Relaxed structures from a DFT study of an ordered alloy with P on 1 of 8 N sites in AlN (P63mc); wurtzite structure, neutral Al8N7P cell of symmetry P3m1, in shear on (10-10) along [-12-10]

They can include metastable forms, forms that only their symmetry keeps from distorting, and reference structures, such as a clean host or a free molecule. Many lattices were held, and may come from another functional.

The crystal with its guest (Al8N7P), relaxed in r2SCAN with the lattice free:
{"group": "P3m1", "cell": {"a": 6.408, "c": 5.122}, "sites": [["Al", "1a", 0, 0, 0.5059], ["Al", "1c", "2/3", "1/3", 0.9154], ["Al", "3d", 0.0365, 0.5182, 0.5121], ["Al", "3d", 0.1668, 0.3335, 0.0073], ["N", "1a", 0, 0, 0.8873], ["N", "3d", 0.0147, 0.5073, 0.8784], ["N", "3d", 0.1663, 0.3325, 0.383], ["P", "1c", "2/3", "1/3", 0.3648]]}

The crystal with its guest (8 Al, 7 N and 1 P atoms), relaxed in r2SCAN with its shear strain held at 1.4% and its other strains free:
16
Lattice="0.0033 5.1218 0 -3.126 -0.0002 5.551 3.2814 -0.0002 5.551" pbc="T T T"
Al -0.144 2.621 1.947
N -0.046 4.499 1.889
Al 0.049 0.038 3.698
N 0.06 1.962 3.699
Al -1.544 2.623 4.423
N -1.545 4.499 4.545
Al 1.661 2.591 4.626
N 1.659 4.544 4.626
Al 1.694 0.037 6.477
P -1.491 1.869 6.475
N 1.704 1.961 6.472
Al -1.504 4.689 6.476
N 0.173 4.499 7.445
Al 0.284 2.625 7.507
Al 0.128 0.036 9.253
N 0.13 1.961 9.257

The crystal with its guest (8 Al, 7 N and 1 P atoms), relaxed in r2SCAN with its shear strain held at 3.5% and its other strains free:
16
Lattice="0.0071 5.1203 0 -3.0064 -0.0014 5.5563 3.3949 -0.0014 5.5563" pbc="T T T"
Al -0.097 2.615 1.942
N -0.009 4.496 1.889
Al 0.125 0.038 3.699
N 0.144 1.961 3.694
Al -1.456 2.621 4.426
Al 1.747 2.589 4.632
N -1.458 4.497 4.55
N 1.744 4.542 4.634
Al 1.831 0.036 6.484
P -1.324 1.868 6.476
N 1.854 1.96 6.477
Al -1.358 4.687 6.481
Al 0.446 2.626 7.521
N 0.325 4.497 7.458
Al 0.32 0.033 9.265
N 0.33 1.958 9.27

The crystal with its guest (8 Al, 7 N and 1 P atoms), relaxed in r2SCAN with its shear strain held at 7% and its other strains free:
16
Lattice="0.014 5.115 0 -2.8016 -0.005 5.5741 3.5786 -0.005 5.5741" pbc="T T T"
Al -0.015 2.604 1.938
N 0.053 4.489 1.896
Al 0.25 0.037 3.706
N 0.285 1.958 3.688
Al -1.306 2.617 4.439
N -1.311 4.491 4.569
Al 1.887 2.582 4.654
N 1.88 4.534 4.659
Al 2.057 0.031 6.508
P -1.04 1.863 6.479
N 2.104 1.953 6.497
Al -1.11 4.677 6.498
N 0.578 4.489 7.495
Al 0.716 2.622 7.558
Al 0.639 0.024 9.299
N 0.661 1.948 9.303

The crystal with its guest (8 Al, 7 N and 1 P atoms), relaxed in r2SCAN with its shear strain held at 10.5% and its other strains free:
16
Lattice="0.0216 5.1057 0 -2.5904 -0.0104 5.6016 3.7558 -0.0104 5.6016" pbc="T T T"
Al 0.069 2.588 1.937
N 0.119 4.478 1.908
Al 0.376 0.034 3.718
N 0.425 1.951 3.682
Al -1.154 2.61 4.457
N -1.162 4.48 4.599
Al 2.022 2.572 4.689
N 2.013 4.522 4.699
Al 2.281 0.025 6.544
P -0.75 1.858 6.482
N 2.352 1.944 6.527
Al -0.855 4.663 6.522
Al 0.984 2.613 7.609
N 0.831 4.475 7.551
N 0.991 1.935 9.35
Al 0.956 0.013 9.35

The crystal with its guest (8 Al, 7 N and 1 P atoms), relaxed in r2SCAN with its shear strain held at 14% and its other strains free:
16
Lattice="0.0286 5.0922 0 -2.3734 -0.0166 5.6353 3.9274 -0.0166 5.6353" pbc="T T T"
Al 0.158 2.57 1.936
N 0.189 4.463 1.924
Al 0.5 0.029 3.732
N 0.562 1.942 3.674
Al -1.002 2.6 4.478
N -1.012 4.466 4.634
Al 2.148 2.556 4.738
N 2.139 4.505 4.75
P -0.452 1.852 6.479
Al -0.594 4.644 6.55
Al 2.504 0.016 6.59
N 2.6 1.931 6.569
N 1.084 4.458 7.62
Al 1.251 2.6 7.671
Al 1.27 0 9.414
N 1.314 1.92 9.407

The crystal with its guest (8 Al, 7 N and 1 P atoms), relaxed in r2SCAN with its shear strain held at 21% and its other strains free:
16
Lattice="0.0303 5.0539 0 -1.9209 -0.0225 5.709 4.2519 -0.0225 5.709" pbc="T T T"
Al 0.358 2.536 1.919
N 0.363 4.428 1.931
N 0.795 1.917 3.626
Al 0.744 0.019 3.732
Al -0.724 2.577 4.513
N -0.721 4.436 4.696
Al 2.324 2.512 4.892
N 2.346 4.468 4.885
P 0.199 1.865 6.428
Al -0.024 4.608 6.572
Al 2.971 0.005 6.705
N 3.101 1.906 6.696
Al 1.78 2.572 7.84
N 1.594 4.424 7.783
Al 1.878 -0.015 9.563
N 1.908 1.894 9.563

The crystal with its guest (8 Al, 7 N and 1 P atoms), relaxed in r2SCAN with its shear strain held at 17.5% and its other strains free:
16
Lattice="0.0333 5.0733 0 -2.1492 -0.0226 5.674 4.0917 -0.0226 5.674" pbc="T T T"
Al 0.257 2.549 1.93
N 0.27 4.443 1.934
Al 0.623 0.022 3.74
N 0.688 1.928 3.655
Al -0.855 2.588 4.497
N -0.863 4.45 4.67
Al 2.249 2.534 4.807
N 2.251 4.484 4.815
P -0.133 1.852 6.463
Al 2.731 0.007 6.647
N 2.851 1.915 6.627
Al -0.318 4.623 6.572
N 1.338 4.438 7.703
Al 1.518 2.584 7.752
Al 1.577 -0.012 9.49
N 1.622 1.903 9.481

The crystal with its guest (Al8N7P), relaxed in PBEsol with the lattice free:
{"group": "P3m1", "cell": {"a": 6.421, "c": 5.131}, "sites": [["Al", "1a", 0, 0, 0.5062], ["Al", "1c", "2/3", "1/3", 0.913], ["Al", "3d", 0.0369, 0.5184, 0.5122], ["Al", "3d", 0.1666, 0.3332, 0.0076], ["N", "1a", 0, 0, 0.8875], ["N", "3d", 0.0148, 0.5074, 0.8792], ["N", "3d", 0.1659, 0.3318, 0.383], ["P", "1c", "2/3", "1/3", 0.3634]]}

The crystal with its guest (8 Al, 7 N and 1 P atoms), relaxed in PBEsol with its shear strain held at 1.4% and its other strains free:
16
Lattice="0.0032 5.1308 0 -3.1322 -0.0002 5.5621 3.2879 -0.0002 5.5621" pbc="T T T"
N -0.047 4.51 1.893
Al -0.146 2.625 1.952
Al 0.051 0.039 3.707
N 0.064 1.965 3.708
Al -1.547 2.628 4.43
Al 1.663 2.597 4.635
N -1.548 4.511 4.553
N 1.662 4.554 4.636
Al 1.697 0.039 6.489
P -1.493 1.864 6.488
N 1.707 1.965 6.48
Al -1.507 4.684 6.489
Al 0.287 2.63 7.524
N 0.173 4.511 7.46
Al 0.128 0.038 9.272
N 0.126 1.965 9.278

The crystal with its guest (8 Al, 7 N and 1 P atoms), relaxed in PBEsol with its shear strain held at 3.5% and its other strains free:
16
Lattice="0.0087 5.1292 0 -3.012 -0.0017 5.5678 3.4013 -0.0017 5.5678" pbc="T T T"
Al -0.096 2.62 1.946
N -0.009 4.508 1.893
Al 0.126 0.039 3.708
N 0.149 1.965 3.703
Al -1.458 2.626 4.433
Al 1.749 2.595 4.642
N -1.46 4.508 4.559
N 1.747 4.551 4.644
Al 1.835 0.037 6.496
P -1.322 1.862 6.489
N 1.86 1.963 6.486
Al -1.358 4.681 6.494
Al 0.451 2.631 7.539
N 0.326 4.508 7.474
Al 0.319 0.034 9.285
N 0.327 1.96 9.292

The crystal with its guest (8 Al, 7 N and 1 P atoms), relaxed in PBEsol with its shear strain held at 7% and its other strains free:
16
Lattice="0.0186 5.1236 0 -2.8058 -0.0066 5.5866 3.5843 -0.0066 5.5866" pbc="T T T"
Al -0.011 2.606 1.941
N 0.056 4.499 1.901
Al 0.252 0.037 3.715
N 0.292 1.961 3.695
Al -1.307 2.621 4.445
N -1.311 4.501 4.58
Al 1.887 2.587 4.667
N 1.884 4.542 4.671
Al 2.06 0.031 6.521
P -1.032 1.857 6.49
N 2.112 1.955 6.507
Al -1.105 4.671 6.512
N 0.581 4.499 7.514
Al 0.723 2.626 7.578
Al 0.638 0.023 9.322
N 0.66 1.949 9.327

The crystal with its guest (8 Al, 7 N and 1 P atoms), relaxed in PBEsol with its shear strain held at 10.5% and its other strains free:
16
Lattice="0.0281 5.1138 0 -2.5925 -0.0145 5.6153 3.7603 -0.0145 5.6153" pbc="T T T"
Al 0.078 2.588 1.938
N 0.124 4.486 1.914
Al 0.377 0.032 3.728
N 0.433 1.953 3.688
Al -1.154 2.613 4.462
N -1.161 4.489 4.611
Al 2.019 2.573 4.705
N 2.015 4.527 4.714
P -0.734 1.848 6.489
N 2.362 1.942 6.54
Al -0.846 4.653 6.537
Al 2.283 0.021 6.56
Al 0.994 2.614 7.633
N 0.835 4.482 7.573
Al 0.954 0.007 9.376
N 0.989 1.931 9.377

The crystal with its guest (8 Al, 7 N and 1 P atoms), relaxed in PBEsol with its shear strain held at 14% and its other strains free:
16
Lattice="0.0376 5.0989 0 -2.3731 -0.0234 5.65 3.9302 -0.0234 5.65" pbc="T T T"
Al 0.174 2.567 1.933
N 0.198 4.469 1.929
Al 0.501 0.025 3.742
N 0.57 1.941 3.676
Al -1.002 2.601 4.481
N -1.01 4.472 4.647
Al 2.139 2.553 4.76
N 2.138 4.507 4.769
P -0.425 1.84 6.48
Al 2.507 0.008 6.609
N 2.614 1.925 6.585
Al -0.578 4.632 6.563
N 1.09 4.46 7.645
Al 1.264 2.597 7.7
Al 1.267 -0.01 9.443
N 1.31 1.911 9.438

The crystal with its guest (8 Al, 7 N and 1 P atoms), relaxed in PBEsol with its shear strain held at 15.75% and its other strains free:
16
Lattice="0.0417 5.0894 0 -2.2598 -0.0273 5.67 4.0116 -0.0273 5.67" pbc="T T T"
Al 0.227 2.556 1.93
N 0.242 4.458 1.934
Al 0.563 0.02 3.746
N 0.634 1.933 3.666
Al -0.929 2.595 4.491
N -0.934 4.463 4.666
Al 2.188 2.541 4.797
N 2.194 4.495 4.803
P -0.261 1.839 6.47
Al 2.621 0.003 6.639
N 2.74 1.917 6.615
Al -0.435 4.621 6.574
Al 1.398 2.588 7.743
N 1.218 4.449 7.688
Al 1.419 -0.018 9.482
N 1.463 1.901 9.477

The crystal with its guest (8 Al, 7 N and 1 P atoms), relaxed in PBEsol with its shear strain held at 21% and its other strains free:
16
Lattice="0.0402 5.0572 0 -1.9176 -0.0291 5.7242 4.2532 -0.0291 5.7242" pbc="T T T"
Al 0.374 2.534 1.917
N 0.38 4.433 1.932
N 0.804 1.917 3.63
Al 0.748 0.013 3.739
Al -0.727 2.575 4.52
N -0.716 4.438 4.71
Al 2.312 2.505 4.918
N 2.342 4.467 4.908
P 0.229 1.853 6.425
Al 0.006 4.592 6.578
Al 2.978 -0.004 6.723
N 3.113 1.902 6.714
N 1.601 4.424 7.81
Al 1.788 2.566 7.872
Al 1.875 -0.026 9.594
N 1.902 1.884 9.597

The crystal with its guest (8 Al, 7 N and 1 P atoms), relaxed in PBEsol with its shear strain held at 17.5% and its other strains free:
16
Lattice="0.0432 5.0783 0 -2.1459 -0.0302 5.6893 4.0923 -0.0302 5.6893" pbc="T T T"
Al 0.279 2.545 1.924
N 0.286 4.447 1.936
Al 0.625 0.016 3.747
N 0.695 1.926 3.654
Al -0.859 2.588 4.499
N -0.86 4.453 4.683
Al 2.23 2.527 4.837
N 2.246 4.483 4.838
P -0.094 1.84 6.455
N 2.866 1.909 6.648
Al -0.291 4.61 6.581
Al 2.736 -0.003 6.668
N 1.345 4.438 7.731
Al 1.531 2.578 7.787
Al 1.571 -0.024 9.522
N 1.612 1.892 9.518

The crystal with its guest (Al8N7P), relaxed in RPBE with the lattice free:
{"group": "P3m1", "cell": {"a": 6.491, "c": 5.193}, "sites": [["Al", "1a", 0, 0, 0.0829], ["Al", "1b", "1/3", "2/3", 0.4938], ["Al", "3d", 0.3698, 0.1849, 0.4879], ["Al", "3d", 0.5001, 0.0002, 0.9928], ["N", "1b", "1/3", "2/3", 0.1129], ["N", "3d", 0.0011, 0.5005, 0.6175], ["N", "3d", 0.3478, 0.1739, 0.1216], ["P", "1a", 0, 0, 0.635]]}

The crystal with its guest (8 Al, 7 N and 1 P atoms), relaxed in RPBE with its shear strain held at 1.4% and its other strains free:
16
Lattice="0.0024 5.1933 0 -3.1661 -0.0001 5.6222 3.3235 -0.0001 5.6222" pbc="T T T"
N -0.046 4.561 1.913
Al -0.146 2.657 1.972
Al 0.05 0.038 3.746
N 0.062 1.987 3.747
Al -1.564 2.659 4.48
N -1.565 4.562 4.604
Al 1.682 2.628 4.686
N 1.681 4.606 4.686
Al 1.716 0.038 6.56
P -1.511 1.895 6.558
N 1.725 1.986 6.553
Al -1.525 4.762 6.559
N 0.173 4.562 7.54
Al 0.287 2.662 7.603
Al 0.13 0.037 9.372
N 0.13 1.986 9.377

The crystal with its guest (8 Al, 7 N and 1 P atoms), relaxed in RPBE with its shear strain held at 3.5% and its other strains free:
16
Lattice="0.0071 5.1919 0 -3.045 -0.0014 5.6276 3.4385 -0.0014 5.6276" pbc="T T T"
N -0.009 4.559 1.913
Al -0.097 2.652 1.967
Al 0.126 0.039 3.747
N 0.148 1.986 3.742
Al -1.473 2.658 4.484
N -1.477 4.56 4.61
Al 1.77 2.627 4.692
N 1.766 4.605 4.693
Al 1.853 0.036 6.568
P -1.34 1.894 6.559
N 1.878 1.985 6.559
Al -1.377 4.76 6.564
Al 0.452 2.662 7.617
N 0.327 4.56 7.553
Al 0.324 0.033 9.383
N 0.333 1.983 9.39

The crystal with its guest (8 Al, 7 N and 1 P atoms), relaxed in RPBE with its shear strain held at 7% and its other strains free:
16
Lattice="0.0152 5.1868 0 -2.8375 -0.0053 5.6456 3.6245 -0.0053 5.6456" pbc="T T T"
N 0.055 4.552 1.92
Al -0.014 2.64 1.963
N 0.291 1.983 3.736
Al 0.252 0.038 3.755
Al -1.32 2.654 4.496
N -1.327 4.553 4.63
Al 1.913 2.62 4.714
N 1.906 4.597 4.718
Al 2.081 0.031 6.591
P -1.052 1.889 6.562
N 2.132 1.978 6.579
Al -1.126 4.751 6.582
N 0.584 4.551 7.591
Al 0.726 2.658 7.654
Al 0.646 0.024 9.418
N 0.67 1.973 9.423

The crystal with its guest (8 Al, 7 N and 1 P atoms), relaxed in RPBE with its shear strain held at 10.5% and its other strains free:
16
Lattice="0.0244 5.1779 0 -2.6239 -0.0109 5.6732 3.8044 -0.0109 5.6732" pbc="T T T"
N 0.122 4.541 1.933
Al 0.074 2.624 1.961
N 0.435 1.976 3.73
Al 0.377 0.035 3.767
Al -1.165 2.647 4.513
N -1.175 4.543 4.659
Al 2.052 2.61 4.75
N 2.042 4.584 4.758
Al 2.305 0.024 6.628
P -0.757 1.884 6.565
N 2.385 1.967 6.61
Al -0.868 4.738 6.607
N 0.841 4.537 7.646
Al 1 2.649 7.705
Al 0.967 0.012 9.469
N 1.005 1.96 9.47

The crystal with its guest (8 Al, 7 N and 1 P atoms), relaxed in RPBE with its shear strain held at 14% and its other strains free:
16
Lattice="0.0314 5.1649 0 -2.4038 -0.0188 5.7072 3.9777 -0.0188 5.7072" pbc="T T T"
N 0.193 4.525 1.949
Al 0.166 2.605 1.958
N 0.572 1.965 3.719
Al 0.503 0.029 3.782
Al -1.011 2.637 4.533
N -1.023 4.528 4.695
Al 2.178 2.594 4.799
N 2.169 4.566 4.811
P -0.452 1.876 6.559
Al -0.604 4.718 6.635
Al 2.531 0.015 6.675
N 2.637 1.953 6.652
N 1.097 4.518 7.717
Al 1.272 2.635 7.769
Al 1.285 -0.004 9.534
N 1.332 1.942 9.528

The crystal with its guest (8 Al, 7 N and 1 P atoms), relaxed in RPBE with its shear strain held at 21% and its other strains free:
16
Lattice="0.0349 5.1275 0 -1.9455 -0.0253 5.7826 4.3065 -0.0253 5.7826" pbc="T T T"
Al 0.368 2.572 1.941
N 0.37 4.49 1.957
N 0.807 1.94 3.67
Al 0.749 0.019 3.785
Al -0.729 2.614 4.567
N -0.727 4.496 4.759
N 2.381 4.529 4.947
Al 2.359 2.551 4.955
P 0.21 1.887 6.507
Al -0.025 4.682 6.66
Al 3.002 0.004 6.793
N 3.145 1.927 6.783
Al 1.809 2.608 7.94
N 1.616 4.483 7.885
Al 1.901 -0.019 9.688
N 1.933 1.916 9.686

The crystal with its guest (8 Al, 7 N and 1 P atoms), relaxed in RPBE with its shear strain held at 17.5% and its other strains free:
16
Lattice="0.0367 5.1467 0 -2.1769 -0.0256 5.7458 4.1444 -0.0256 5.7458" pbc="T T T"
Al 0.267 2.584 1.951
N 0.275 4.505 1.96
N 0.7 1.951 3.7
Al 0.627 0.023 3.791
Al -0.862 2.625 4.551
N -0.873 4.51 4.732
Al 2.281 2.572 4.869
N 2.283 4.545 4.876
P -0.127 1.874 6.54
Al 2.76 0.005 6.733
N 2.891 1.936 6.711
Al -0.324 4.696 6.657
Al 1.543 2.619 7.849
N 1.355 4.497 7.8
Al 1.596 -0.017 9.61
N 1.644 1.924 9.602
